Relaxed crystal structures

As4O8 (C2/c), relaxed in r2SCAN+rVV10:
{"group": "C2/c", "cell": {"a": 9.488, "b": 10.57, "c": 7.045, "beta": 98.29}, "sites": [["As", "8f", 0.1553, 0.3853, 0.337], ["As", "8f", 0.9535, 0.173, 0.4641], ["O", "4e", 0, 0.4723, 0.25], ["O", "4e", 0, 0.1096, 0.25], ["O", "8f", 0.1002, 0.2907, 0.5107], ["O", "8f", 0.1794, 0.2886, 0.1477], ["O", "8f", 0.2874, 0.4765, 0.414]]}

As4O8 (P21), relaxed in r2SCAN+rVV10:
{"group": "P2_1", "cell": {"a": 4.879, "b": 7.43, "c": 4.745, "beta": 96.94}, "sites": [["As", "2a", 0.3707, 0.3044, -0.1347], ["As", "2a", 0.1053, 0.7201, 0.7263], ["O", "2a", 0.0799, 0.7261, 0.379], ["O", "2a", 0.2523, 0.5322, -0.1106], ["O", "2a", 0.7768, 0.7349, 0.8173], ["O", "2a", 0.3139, 0.8827, 0.8882]]}

As4O8 (Pna21), relaxed in r2SCAN+rVV10:
{"group": "Pna2_1", "cell": {"a": 5.041, "b": 4.459, "c": 11.143}, "sites": [["As", "4a", 0.965, 0.0521, 0.004], ["As", "4a", 0.368, 0.0008, 0.2517], ["O", "4a", 0.325, 0.1515, 0.0992], ["O", "4a", 0.156, 0.6967, 0.2002], ["O", "4a", 0.074, 0.1968, 0.308], ["O", "4a", 0.3546, 0.8381, 0.4124]]}

NO2 (P21), relaxed in r2SCAN+rVV10:
{"group": "P2_1", "cell": {"a": 5.243, "b": 5.626, "c": 4.812, "beta": 87.19}, "sites": [["N", "2a", 0.2417, 0.25, 0.5313], ["N", "2a", 0.8607, 0.3511, -0.142], ["O", "2a", 0.2422, 0.2366, 0.7952], ["O", "2a", 0.4316, 0.1912, 0.3893], ["O", "2a", 0.0416, 0.3222, 0.4242], ["O", "2a", 0.7381, 0.1985, 0.9095]]}

As4O8 (P21), relaxed in r2SCAN+rVV10:
{"group": "P2_1", "cell": {"a": 5.227, "b": 7.258, "c": 14.835, "beta": 102.24}, "sites": [["As", "2a", 0.2511, 0.3044, 0.0089], ["As", "2a", 0.1916, 0.6717, 0.8971], ["As", "2a", 0.618, 0.6967, 0.6976], ["As", "2a", 0.6414, 0.3282, 0.8082], ["As", "2a", 0.0841, 0.2008, 0.7093], ["As", "2a", 0.0417, 0.8234, 0.5945], ["O", "2a", -0.0611, 0.9363, 0.5007], ["O", "2a", 0.0853, 0.9534, 0.6966], ["O", "2a", 0.8325, 0.6559, 0.62], ["O", "2a", 0.3428, 0.7217, 0.6023], ["O", "2a", 0.707, 0.436, 0.907], ["O", "2a", 0.5679, 0.4499, 0.7061], ["O", "2a", 0.8785, 0.1745, 0.7926], ["O", "2a", 0.3783, 0.1827, 0.7987], ["O", "2a", 0.1239, 0.5532, 0.8016], ["O", "2a", 0.2577, 0.5547, 0.0006], ["O", "2a", 0.9485, 0.8246, 0.9065], ["O", "2a", 0.455, 0.8144, 0.9016]]}

NO2 (Im-3), relaxed in r2SCAN+rVV10:
{"group": "Im-3", "cell": {"a": 7.6}, "sites": [["N", "12d", 0.3821, 0, 0], ["O", "24g", 0, 0.3219, 0.144]]}
